Relaxed structures from a DFT study of S at the asymmetric 52.2° grain boundary (3 -4 0)/(2 -11 10) (Σ75) in bcc W

They can include metastable forms and reference structures, such as a clean host or a free molecule. Learned potentials proposed many of the starting structures, and made any amorphous part.

A form of the boundary (S8W292), relaxed in r2SCAN:
300
Lattice="9.507 0 0.0071 -3.169 15.8449 0.0033 1.8592 2.3329 31.8955" pbc="T T T"
W 0.802 6.815 0.16
W 3.969 6.818 0.16
W 7.138 6.819 0.16
W -0.774 4.603 0.467
W 2.394 4.604 0.467
W 5.565 4.603 0.465
W 0.809 2.378 0.767
W 3.98 2.382 0.77
W 7.15 2.38 0.766
W 2.376 0.157 1.105
W 5.541 0.155 1.102
W 8.713 0.157 1.103
W -2.396 13.786 1.442
W 0.772 13.789 1.448
W 3.939 13.785 1.441
W -0.822 11.565 1.754
W 2.348 11.563 1.757
W 5.516 11.573 1.757
W 0.782 9.332 2.062
W 3.949 9.335 2.072
W 7.111 9.338 2.064
W -0.777 7.127 2.405
W 2.386 7.127 2.402
W 5.557 7.13 2.403
W 0.823 4.923 2.695
W 3.991 4.934 2.691
W 7.166 4.932 2.686
W 2.397 2.701 2.962
W 5.577 2.692 2.952
W 8.749 2.696 2.965
W 0.804 0.47 3.301
W 3.952 0.466 3.324
W 7.139 0.469 3.295
W -0.827 14.11 3.669
W 2.332 14.113 3.669
W 5.506 14.132 3.672
W 0.736 11.896 3.958
W 3.907 11.898 3.951
W 7.07 11.91 3.953
W -0.84 9.644 4.241
W 2.367 9.638 4.272
W 5.508 9.66 4.273
W 0.821 7.396 4.68
W 3.985 7.428 4.683
W 7.168 7.423 4.673
W 2.426 5.233 4.928
W 5.621 5.242 4.906
W 8.781 5.231 4.95
W 0.863 2.987 5.143
W 4.034 3.047 5.079
W 7.193 3.031 5.102
W 2.364 0.768 5.519
W 5.56 0.766 5.506
W 8.726 0.796 5.505
W 3.822 14.36 5.933
W 0.68 14.372 6.037
W 7.045 14.475 5.955
W 5.403 12.279 6.147
W 2.22 12.199 6.153
W -0.932 12.267 6.184
W 0.654 9.914 6.292
W 7.063 10.003 6.358
W 3.93 10.069 6.442
W 5.617 7.637 6.888
W 2.397 7.628 6.971
W -0.673 7.641 7.125
S 4.068 1.293 7.228
W 2.574 3.178 7.25
W 4.155 5.405 7.188
W 7.304 5.414 7.22
S 7.29 0.688 7.333
W 8.872 3.1 7.291
W 5.734 3.246 7.256
W 0.929 5.353 7.282
S 3.914 8.83 8.428
W 1.897 10.253 8.439
S 7.14 8.917 8.472
W -0.724 10.845 8.486
W 6.105 11.551 8.524
W 3.507 12.428 8.474
W 0.815 13.108 8.541
W -1.843 13.777 8.545
W 5.08 14.576 8.594
W 2.319 15.283 8.855
W -0.383 16.081 8.928
W 9.717 1.016 8.986
W 7.009 1.777 9.348
W 4.29 2.504 9.444
W 1.539 3.286 9.569
W 8.458 4.082 9.607
W 5.809 4.752 9.646
W 3.151 5.439 9.672
W 0.56 6.281 9.773
W 7.472 6.948 9.869
W 4.884 7.577 10.135
W 2.251 8.335 10.269
W -0.29 9.1 10.364
W 6.561 9.89 10.547
W 3.945 10.617 10.55
W 1.291 11.404 10.698
W -1.349 12.131 10.756
W 5.499 12.855 10.806
W 2.854 13.623 10.872
W 0.179 14.333 10.977
W 7.039 15.065 11.042
W 4.418 15.795 11.207
W 1.734 16.529 11.315
W 2.23 1.413 11.44
W 9.09 2.156 11.55
W 6.437 2.932 11.695
W 3.777 3.65 11.786
W 1.135 4.406 11.907
W 8.019 5.143 11.987
W 5.386 5.85 12.105
W 2.761 6.584 12.204
W 0.129 7.329 12.318
W 7.013 8.057 12.431
W 4.386 8.816 12.537
W 1.753 9.555 12.645
W -0.876 10.309 12.751
W 5.994 11.063 12.875
W 3.369 11.79 12.933
W 0.723 12.543 13.044
W 7.578 13.287 13.136
W 4.934 14.013 13.215
W 2.287 14.75 13.329
W -0.367 15.489 13.426
W 6.492 16.222 13.545
W 7.007 1.113 13.66
W 4.356 1.851 13.777
W 1.705 2.586 13.882
W 8.571 3.328 13.998
W 5.926 4.068 14.105
W 3.285 4.808 14.213
W 0.646 5.546 14.314
W 7.516 6.282 14.426
W 4.885 7.025 14.528
W 2.253 7.768 14.633
W -0.38 8.506 14.739
W 6.494 9.253 14.848
W 3.859 9.996 14.944
W 1.22 10.742 15.05
W 8.093 11.483 15.156
W 5.454 12.227 15.266
W 2.815 12.965 15.355
W 0.173 13.704 15.462
W 7.035 14.441 15.561
W 4.392 15.178 15.675
W 1.743 15.913 15.779
W -0.904 16.649 15.896
W 9.125 1.541 15.997
W 6.479 2.276 16.114
W 3.829 3.011 16.218
W 1.186 3.748 16.332
W 8.048 4.485 16.431
W 5.406 5.225 16.538
W 2.767 5.963 16.628
W 0.128 6.706 16.737
W 7.001 7.447 16.843
W 4.362 8.193 16.949
W 1.727 8.936 17.046
W 8.601 9.683 17.155
W 5.968 10.421 17.26
W 3.336 11.164 17.365
W 0.705 11.908 17.467
W 7.575 12.643 17.58
W 4.936 13.381 17.68
W 2.295 14.121 17.788
W -0.35 14.862 17.895
W 6.516 15.603 18.011
W 3.865 16.338 18.117
W 1.214 17.076 18.233
W 1.729 1.967 18.348
W 8.588 2.7 18.467
W 5.934 3.439 18.564
W 3.287 4.177 18.678
W 0.643 4.902 18.757
W 7.498 5.647 18.85
W 4.852 6.399 18.96
W 2.227 7.126 19.019
W 9.097 7.88 19.142
W 6.468 8.634 19.249
W 3.835 9.373 19.357
W 1.208 10.132 19.463
W 8.092 10.86 19.575
W 5.461 11.605 19.689
W 2.835 12.34 19.788
W 0.202 13.046 19.906
W 7.086 13.784 19.986
W 4.444 14.539 20.107
W 1.784 15.257 20.198
W -0.869 16.033 20.343
W 5.991 16.776 20.454
W 6.487 1.66 20.578
W 3.803 2.394 20.686
W 1.182 3.124 20.851
W 8.042 3.856 20.916
W 5.367 4.566 21.021
W 2.722 5.335 21.087
W 9.57 6.059 21.138
W 6.93 6.785 21.195
W 4.276 7.572 21.343
W 1.66 8.299 21.346
W 8.511 9.089 21.529
W 5.97 9.855 21.624
W 3.338 10.613 21.758
W 0.749 11.242 22.025
W 7.661 11.908 22.121
W 5.071 12.75 22.221
W 2.412 13.437 22.247
W -0.237 14.107 22.287
W 6.682 14.903 22.324
W 3.931 15.686 22.45
W 1.212 16.412 22.545
W -1.496 17.173 22.908
W 8.604 2.109 22.966
W 5.902 2.907 23.038
W 3.141 3.613 23.299
W 10.064 4.412 23.348
W 7.406 5.081 23.352
W 4.714 5.762 23.42
W 2.116 6.638 23.369
W 8.945 7.344 23.407
S 1.081 9.272 23.422
W 6.325 7.936 23.454
S 4.307 9.359 23.465
W 7.292 12.836 24.612
W 2.488 14.943 24.637
W 5.647 15.011 24.644
W -0.651 15.089 24.602
S 0.931 17.502 24.56
W 0.917 12.775 24.673
W 4.066 12.784 24.706
S 4.153 16.896 24.665
W 8.894 10.548 24.768
W 5.824 10.561 24.922
W 2.604 10.552 25.005
W 4.291 8.12 25.451
W 1.158 8.186 25.535
W 7.567 8.275 25.601
W 2.818 5.91 25.746
W 9.153 5.922 25.709
W 6.001 5.99 25.741
W 1.177 3.715 25.938
W 7.541 3.817 25.856
W 4.399 3.829 25.96
W -0.504 17.393 26.389
W 2.662 17.423 26.387
W 5.857 17.421 26.374
W 4.187 15.142 26.814
W 1.029 15.158 26.791
W 7.358 15.203 26.751
W -0.56 12.958 26.943
W 2.6 12.948 26.987
W 5.795 12.956 26.965
W 1.053 10.766 27.221
W 4.236 10.762 27.21
W 7.4 10.793 27.213
W 2.713 8.529 27.62
W 5.854 8.551 27.621
W 9.061 8.545 27.652
W 1.151 6.279 27.94
W 4.314 6.292 27.943
W 7.486 6.293 27.935
W 2.715 4.057 28.221
W 5.889 4.076 28.224
W 9.048 4.08 28.224
W 1.082 17.72 28.599
W 4.269 17.723 28.569
W 7.417 17.719 28.592
W -0.528 15.493 28.928
W 2.644 15.497 28.941
W 5.824 15.489 28.931
W 1.055 13.257 29.207
W 4.23 13.255 29.202
W 7.398 13.267 29.199
W 2.664 11.059 29.49
W 5.835 11.062 29.491
W 8.998 11.062 29.489
W 1.11 8.851 29.829
W 4.272 8.854 29.822
W 7.439 8.857 29.831
W 2.705 6.616 30.137
W 5.873 6.626 30.137
W 9.043 6.625 30.139
W 7.449 4.4 30.445
W 4.282 4.404 30.452
W 10.617 4.403 30.451
W -0.492 18.032 30.791
W 2.68 18.034 30.791
W 5.846 18.032 30.788
W 1.071 15.809 31.128
W 4.241 15.808 31.123
W 7.412 15.811 31.126
W 2.656 13.586 31.428
W 5.827 13.585 31.426
W 8.995 13.586 31.426
W 1.083 11.37 31.734
W 4.252 11.371 31.734
W 7.419 11.374 31.733

A form of the boundary (S8W292), relaxed in r2SCAN:
300
Lattice="9.507 0 0.0062 -3.169 15.8449 -0.0063 1.9458 2.3815 31.9173" pbc="T T T"
W 0.806 6.818 0.158
W 3.974 6.816 0.157
W 7.142 6.817 0.157
W -0.762 4.604 0.463
W 2.404 4.605 0.459
W 5.574 4.602 0.462
W 0.814 2.384 0.757
W 3.987 2.385 0.758
W 7.157 2.377 0.762
W 2.364 0.158 1.098
W 5.551 0.154 1.106
W 8.71 0.156 1.112
W -2.409 13.786 1.446
W 0.758 13.786 1.445
W 3.931 13.785 1.448
W -0.834 11.57 1.76
W 2.335 11.558 1.762
W 5.506 11.574 1.763
W 0.777 9.336 2.063
W 3.946 9.335 2.072
W 7.106 9.337 2.067
W -0.772 7.132 2.401
W 2.392 7.127 2.4
W 5.563 7.129 2.406
W 0.838 4.933 2.682
W 4.006 4.932 2.684
W 7.181 4.932 2.677
W 2.419 2.702 2.938
W 5.599 2.684 2.946
W 8.768 2.694 2.967
W 0.786 0.483 3.299
W 3.968 0.461 3.265
W 7.163 0.468 3.367
W -0.854 14.124 3.68
W 2.313 14.097 3.658
W 5.486 14.139 3.686
W 0.708 11.902 3.96
W 3.887 11.885 3.958
W 7.048 11.914 3.958
W -0.851 9.65 4.245
W 2.359 9.63 4.276
W 5.503 9.661 4.278
W 0.824 7.398 4.67
W 4.002 7.428 4.68
W 7.179 7.414 4.675
W 2.442 5.234 4.914
W 5.651 5.218 4.913
W 8.791 5.233 4.942
W 0.908 3.029 5.102
W 7.226 2.981 5.091
W 4.073 3.051 5.061
W 2.453 0.79 5.438
W 5.463 0.717 5.466
W 6.86 14.543 5.933
W 3.699 14.322 5.996
W 0.619 14.351 6.046
W 2.173 12.164 6.161
W -0.997 12.287 6.193
W 5.382 12.285 6.162
W 0.648 9.905 6.295
W 7.06 9.994 6.367
W 3.931 10.069 6.447
W 7.762 0.776 6.829
S 0.567 1.09 6.767
W 2.415 7.634 6.944
W 5.631 7.641 6.879
W -0.66 7.635 7.132
W 5.82 3.102 7.246
W 2.667 3.254 7.249
W 4.186 5.385 7.189
W 7.314 5.38 7.219
S 4.08 1.273 7.277
W 8.924 3.197 7.259
W 0.966 5.408 7.294
S 3.925 8.799 8.419
W 1.91 10.246 8.445
S 7.152 8.913 8.484
W -0.704 10.862 8.483
W 6.121 11.561 8.531
W 3.515 12.428 8.485
W 0.83 13.133 8.545
W -1.839 13.786 8.574
W 5.071 14.576 8.648
W 2.409 15.356 8.759
W -0.317 16.069 9.015
W 9.733 1.01 9.134
W 7.078 1.75 9.278
W 4.349 2.541 9.451
W 1.604 3.311 9.577
W 8.515 4.081 9.621
W 5.868 4.772 9.627
W 3.203 5.462 9.682
W 0.606 6.297 9.796
W 7.526 6.958 9.885
W 4.933 7.603 10.156
W 2.294 8.353 10.286
W -0.257 9.124 10.379
W 6.591 9.907 10.553
W 3.97 10.632 10.564
W 1.321 11.42 10.701
W -1.323 12.142 10.763
W 5.522 12.868 10.819
W 2.885 13.639 10.876
W 0.222 14.346 10.982
W 7.078 15.06 11.094
W 4.447 15.813 11.205
W 1.782 16.543 11.318
W 2.285 1.432 11.469
W 9.136 2.178 11.59
W 6.49 2.935 11.678
W 3.831 3.668 11.795
W 1.187 4.419 11.914
W 8.065 5.161 12.004
W 5.434 5.864 12.11
W 2.805 6.6 12.217
W 0.171 7.344 12.331
W 7.054 8.075 12.444
W 4.427 8.832 12.548
W 1.79 9.572 12.657
W -0.84 10.321 12.761
W 6.029 11.077 12.886
W 3.4 11.805 12.942
W 0.759 12.553 13.055
W 7.618 13.295 13.152
W 4.968 14.025 13.235
W 2.326 14.763 13.333
W -0.323 15.501 13.446
W 6.529 16.234 13.563
W 7.048 1.128 13.671
W 4.406 1.864 13.784
W 1.754 2.603 13.899
W 8.617 3.343 14.006
W 5.973 4.08 14.108
W 3.334 4.822 14.222
W 0.693 5.563 14.329
W 7.56 6.295 14.434
W 4.928 7.039 14.54
W 2.297 7.784 14.644
W -0.339 8.523 14.751
W 6.534 9.269 14.86
W 3.896 10.013 14.956
W 1.259 10.758 15.062
W 8.132 11.496 15.171
W 5.488 12.24 15.274
W 2.851 12.98 15.369
W 0.214 13.717 15.474
W 7.075 14.454 15.577
W 4.428 15.192 15.686
W 1.783 15.927 15.794
W -0.86 16.663 15.906
W 9.165 1.555 16.011
W 6.522 2.291 16.123
W 3.877 3.026 16.231
W 1.23 3.764 16.339
W 8.091 4.5 16.442
W 5.453 5.237 16.547
W 2.816 5.977 16.642
W 0.173 6.721 16.746
W 7.045 7.46 16.855
W 4.408 8.205 16.96
W 1.77 8.949 17.057
W 8.644 9.695 17.165
W 6.007 10.434 17.272
W 3.376 11.179 17.376
W 0.745 11.923 17.482
W 7.612 12.655 17.587
W 4.971 13.396 17.694
W 2.332 14.138 17.809
W -0.313 14.875 17.911
W 6.55 15.615 18.017
W 3.899 16.354 18.133
W 1.257 17.09 18.246
W 1.775 1.984 18.354
W 8.627 2.717 18.471
W 5.978 3.455 18.583
W 3.337 4.193 18.681
W 0.686 4.923 18.765
W 7.545 5.665 18.861
W 4.904 6.413 18.975
W 2.276 7.141 19.03
W 9.145 7.897 19.155
W 6.514 8.646 19.26
W 3.878 9.386 19.369
W 1.251 10.143 19.473
W 8.133 10.874 19.585
W 5.499 11.618 19.7
W 2.871 12.354 19.807
W 0.24 13.057 19.913
W 7.117 13.799 20.003
W 4.473 14.55 20.122
W 1.814 15.283 20.239
W -0.832 16.039 20.326
W 6.019 16.786 20.448
W 6.522 1.675 20.599
W 3.857 2.405 20.711
W 1.226 3.158 20.822
W 8.082 3.872 20.935
W 5.42 4.579 21.041
W 2.782 5.35 21.097
W 9.628 6.076 21.154
W 6.984 6.798 21.215
W 4.335 7.586 21.352
W 1.714 8.311 21.364
W 8.561 9.094 21.538
W 6.01 9.865 21.631
W 3.371 10.615 21.761
W 0.778 11.26 22.032
W 7.698 11.921 22.121
W 5.102 12.756 22.234
W 2.436 13.446 22.289
W -0.21 14.137 22.295
W 6.7 14.907 22.339
W 3.956 15.677 22.466
W 1.227 16.468 22.639
W -1.428 17.208 22.782
W 8.621 2.149 22.902
W 5.896 2.861 23.157
W 3.234 3.642 23.269
W 10.143 4.432 23.343
W 7.475 5.085 23.372
W 4.79 5.79 23.431
W 2.184 6.657 23.385
W 9.008 7.355 23.433
S 1.153 9.305 23.433
W 6.395 7.972 23.472
S 4.379 9.419 23.498
W 7.338 12.81 24.623
S 4.225 16.945 24.64
W 0.991 12.838 24.698
W 4.119 12.833 24.727
W -0.62 15.021 24.658
W 5.637 14.964 24.668
W 2.485 15.115 24.67
W 8.964 10.583 24.784
W 2.674 10.577 25.038
W 5.889 10.584 24.973
S 7.737 17.128 25.149
W 0.543 17.442 25.088
W 4.374 8.149 25.47
W 1.245 8.224 25.55
W 7.656 8.313 25.621
W 9.302 5.931 25.724
W 2.923 5.933 25.754
W 6.132 6.053 25.755
W 4.605 3.896 25.92
W 7.686 3.867 25.87
W 1.444 3.675 25.983
W 5.851 17.428 26.479
W 2.842 17.501 26.45
W 1.079 15.237 26.826
W 7.396 15.189 26.815
W 4.232 15.167 26.855
W -0.487 12.985 26.975
W 2.653 13 27.004
W 5.862 12.984 27.003
W 1.125 10.804 27.242
W 4.303 10.79 27.237
W 7.48 10.82 27.246
W 2.801 8.557 27.639
W 5.946 8.588 27.641
W 9.155 8.568 27.672
W 1.256 6.303 27.959
W 4.418 6.332 27.959
W 7.597 6.316 27.956
W 2.818 4.079 28.231
W 9.158 4.094 28.236
W 5.992 4.121 28.259
W 1.141 17.75 28.549
W 7.518 17.735 28.617
W 4.336 17.757 28.652
W -0.464 15.524 28.95
W 2.705 15.533 28.971
W 5.885 15.516 28.979
W 1.124 13.286 29.24
W 4.298 13.286 29.233
W 7.466 13.285 29.235
W 2.741 11.089 29.511
W 5.912 11.091 29.517
W 9.076 11.086 29.516
W 1.198 8.881 29.85
W 4.358 8.883 29.844
W 7.527 8.882 29.854
W 2.799 6.644 30.153
W 9.138 6.648 30.157
W 5.969 6.66 30.154
W 4.374 4.433 30.468
W 7.546 4.432 30.471
W 10.713 4.432 30.47
W -0.406 18.062 30.804
W 2.754 18.063 30.811
W 5.941 18.06 30.818
W 1.147 15.841 31.155
W 4.317 15.833 31.159
W 7.49 15.834 31.16
W 2.731 13.616 31.455
W 5.901 13.613 31.458
W 9.067 13.614 31.454
W 1.163 11.401 31.76
W 4.33 11.402 31.759
W 7.499 11.4 31.759

A form of the boundary (S8W292), relaxed in r2SCAN:
300
Lattice="9.507 0 0.0003 -3.169 15.8449 -0.0171 1.8908 2.6425 31.9177" pbc="T T T"
W 0.803 6.818 0.166
W 3.97 6.819 0.166
W 7.139 6.817 0.164
W -0.77 4.606 0.48
W 2.398 4.606 0.484
W 5.567 4.605 0.48
W 0.811 2.379 0.789
W 3.981 2.381 0.784
W 7.151 2.382 0.783
W 2.376 0.158 1.107
W 5.546 0.156 1.105
W 8.713 0.158 1.104
W -2.399 13.785 1.424
W 0.772 13.787 1.432
W 3.93 13.784 1.42
W -0.822 11.565 1.741
W 2.342 11.559 1.741
W 5.513 11.565 1.732
W 0.777 9.334 2.058
W 3.947 9.337 2.069
W 7.11 9.331 2.056
W -0.777 7.13 2.409
W 2.387 7.133 2.406
W 5.558 7.132 2.411
W 0.827 4.926 2.709
W 3.995 4.937 2.7
W 7.169 4.934 2.708
W 2.403 2.697 2.979
W 5.592 2.699 2.971
W 8.75 2.703 2.987
W 0.781 0.472 3.332
W 3.971 0.47 3.32
W 7.146 0.466 3.327
W -0.825 14.117 3.641
W 5.482 14.106 3.612
W 2.333 14.111 3.662
W 0.734 11.897 3.943
W 3.896 11.902 3.935
W 7.068 11.875 3.916
W -0.843 9.649 4.244
W 2.359 9.643 4.273
W 5.503 9.661 4.272
W 0.817 7.41 4.68
W 3.988 7.438 4.69
W 7.161 7.437 4.682
W 5.632 5.241 4.925
W 2.433 5.255 4.93
W 8.782 5.246 4.956
W 4.046 3.061 5.089
W 0.873 3.015 5.167
W 7.219 2.989 5.155
W 2.424 0.818 5.516
W 5.564 0.767 5.504
W 8.684 0.79 5.564
W 7.001 14.34 5.745
W 0.707 14.375 5.992
W 3.832 14.458 5.977
W 2.212 12.221 6.146
W 5.374 12.267 6.12
W -0.931 12.27 6.169
W 0.654 9.928 6.304
W 7.058 10.025 6.371
W 3.912 10.088 6.432
W 5.608 7.663 6.909
W 2.39 7.67 6.984
W -0.682 7.672 7.116
W 4.151 5.427 7.196
W 7.306 5.435 7.214
S 4.161 1.357 7.262
W 5.771 3.226 7.295
W 8.895 3.203 7.318
W 2.609 3.257 7.258
W 0.937 5.423 7.296
S -2.201 16.011 7.327
S 3.899 8.873 8.423
W 1.901 10.352 8.444
S 7.139 9.003 8.492
W -0.721 10.949 8.489
W 6.119 11.68 8.517
W 3.508 12.536 8.461
W 0.81 13.23 8.528
W -1.843 13.866 8.603
W 4.973 14.731 8.567
W 2.379 15.461 8.706
W -0.354 16.235 8.994
W 9.588 1.205 9.18
W 7.014 1.842 9.274
W 4.29 2.655 9.477
W 1.557 3.435 9.584
W 8.465 4.196 9.629
W 5.822 4.898 9.637
W 3.169 5.578 9.695
W 0.577 6.4 9.787
W 7.503 7.068 9.885
W 4.912 7.721 10.176
W 2.268 8.466 10.292
W -0.279 9.226 10.381
W 6.565 10.019 10.549
W 3.952 10.753 10.561
W 1.297 11.534 10.697
W -1.349 12.247 10.768
W 5.489 12.99 10.808
W 2.856 13.756 10.863
W 0.19 14.47 10.966
W 7.034 15.193 11.087
W 4.394 15.929 11.206
W 1.73 16.654 11.324
W 2.229 1.553 11.469
W 9.076 2.313 11.619
W 6.439 3.044 11.675
W 3.787 3.786 11.802
W 1.146 4.542 11.925
W 8.023 5.271 12.003
W 5.399 5.976 12.118
W 2.771 6.715 12.226
W 0.138 7.457 12.334
W 7.022 8.19 12.45
W 4.396 8.951 12.552
W 1.761 9.69 12.658
W -0.87 10.439 12.762
W 5.999 11.196 12.883
W 3.37 11.924 12.935
W 0.725 12.671 13.051
W 7.583 13.415 13.142
W 4.931 14.146 13.225
W 2.286 14.878 13.331
W -0.364 15.62 13.441
W 6.487 16.354 13.57
W 7.003 1.243 13.673
W 4.363 1.983 13.787
W 1.714 2.725 13.908
W 8.572 3.462 14.017
W 5.933 4.198 14.117
W 3.294 4.941 14.23
W 0.652 5.681 14.336
W 7.522 6.412 14.44
W 4.893 7.157 14.546
W 2.261 7.903 14.65
W -0.374 8.64 14.755
W 6.499 9.387 14.859
W 3.862 10.13 14.957
W 1.225 10.876 15.06
W 8.096 11.614 15.168
W 5.454 12.359 15.271
W 2.817 13.098 15.365
W 0.177 13.835 15.468
W 7.038 14.572 15.575
W 4.39 15.309 15.683
W 1.746 16.044 15.792
W -0.897 16.78 15.906
W 9.127 1.673 16.014
W 6.483 2.409 16.128
W 3.839 3.145 16.237
W 1.191 3.882 16.346
W 8.053 4.619 16.452
W 5.413 5.355 16.556
W 2.776 6.094 16.65
W 0.134 6.839 16.752
W 7.005 7.577 16.861
W 4.368 8.323 16.964
W 1.731 9.066 17.061
W 8.604 9.813 17.166
W 5.969 10.55 17.27
W 3.337 11.296 17.374
W 0.708 12.041 17.48
W 7.577 12.772 17.584
W 4.936 13.512 17.69
W 2.297 14.255 17.804
W -0.342 14.991 17.904
W 6.516 15.729 18.012
W 3.867 16.47 18.134
W 1.227 17.21 18.247
W 1.743 2.099 18.351
W 8.594 2.834 18.48
W 5.944 3.575 18.59
W 3.298 4.307 18.695
W 0.646 5.039 18.779
W 7.505 5.783 18.869
W 4.86 6.529 18.986
W 2.231 7.257 19.037
W 9.099 8.014 19.159
W 6.469 8.763 19.262
W 3.834 9.503 19.368
W 1.208 10.263 19.47
W 8.092 10.996 19.587
W 5.459 11.738 19.694
W 2.831 12.477 19.803
W 0.207 13.182 19.918
W 7.084 13.911 19.996
W 4.443 14.668 20.118
W 1.791 15.409 20.245
W -0.847 16.14 20.301
W 6.001 16.9 20.451
W 6.499 1.799 20.596
W 3.835 2.524 20.714
W 1.196 3.26 20.833
W 8.04 3.983 20.954
W 5.373 4.698 21.057
W 2.741 5.464 21.113
W 9.579 6.207 21.152
W 6.932 6.919 21.223
W 4.277 7.7 21.36
W 1.665 8.434 21.371
W 8.508 9.227 21.539
W 5.962 9.987 21.629
W 3.318 10.732 21.744
W 0.727 11.385 22.035
W 7.653 12.053 22.133
W 5.061 12.875 22.225
W 2.408 13.555 22.283
W -0.235 14.257 22.291
W 6.673 15.018 22.337
W 3.94 15.799 22.444
W 1.216 16.611 22.647
W -1.358 17.248 22.74
W 8.584 2.218 22.927
W 5.85 2.992 23.215
W 10.073 4.587 23.318
W 3.257 3.722 23.353
W 7.42 5.223 23.393
W 2.11 6.773 23.403
W 8.951 7.504 23.432
S 1.091 9.451 23.429
W 4.722 5.917 23.459
W 6.329 8.101 23.476
S 4.331 9.58 23.497
S 10.431 2.443 24.593
W 7.293 13.03 24.625
W -0.665 15.25 24.603
W 2.458 15.227 24.626
W 0.924 13.018 24.707
W 4.079 13.026 24.724
W 5.62 15.196 24.662
S 4.068 17.096 24.659
W 8.912 10.781 24.804
W 5.84 10.783 24.936
W 2.622 10.79 25.012
W 1.172 8.429 25.549
W 4.318 8.365 25.488
W 7.576 8.525 25.617
W 2.856 6.186 25.801
W 6.017 6.233 25.775
W 9.161 6.183 25.752
W 4.397 3.995 25.943
W 7.523 4.078 25.929
W 1.228 4.113 26.175
W 5.805 17.635 26.405
W -0.454 17.663 26.356
W 2.665 17.686 26.417
W 4.184 15.392 26.831
W 7.356 15.438 26.754
W 1.011 15.464 26.765
W -0.552 13.208 26.964
W 2.598 13.212 26.996
W 5.797 13.198 26.991
W 1.068 11.016 27.238
W 4.242 11.015 27.231
W 7.413 11.043 27.241
W 2.727 8.792 27.649
W 5.87 8.81 27.647
W 9.073 8.804 27.676
W 1.162 6.578 28.004
W 4.334 6.551 27.985
W 7.496 6.556 27.978
W 2.748 4.348 28.309
W 5.897 4.342 28.259
W 9.055 4.336 28.28
W 1.084 17.987 28.593
W 4.259 17.983 28.601
W 7.448 17.981 28.588
W -0.521 15.75 28.934
W 2.637 15.754 28.95
W 5.827 15.757 28.941
W 1.06 13.519 29.213
W 4.235 13.516 29.221
W 7.403 13.527 29.212
W 2.672 11.321 29.509
W 5.843 11.32 29.515
W 9.006 11.323 29.511
W 1.12 9.122 29.864
W 4.283 9.116 29.852
W 7.453 9.119 29.863
W 2.717 6.888 30.188
W 5.888 6.895 30.179
W 9.052 6.888 30.179
W 4.299 4.669 30.5
W 7.458 4.666 30.489
W 10.628 4.668 30.497
W -0.483 18.295 30.816
W 2.683 18.297 30.815
W 5.854 18.295 30.813
W 1.078 16.071 31.137
W 4.249 16.073 31.137
W 7.419 16.074 31.131
W 2.663 13.848 31.44
W 5.832 13.847 31.437
W 9 13.847 31.441
W 1.091 11.637 31.756
W 4.26 11.634 31.755
W 7.426 11.636 31.755
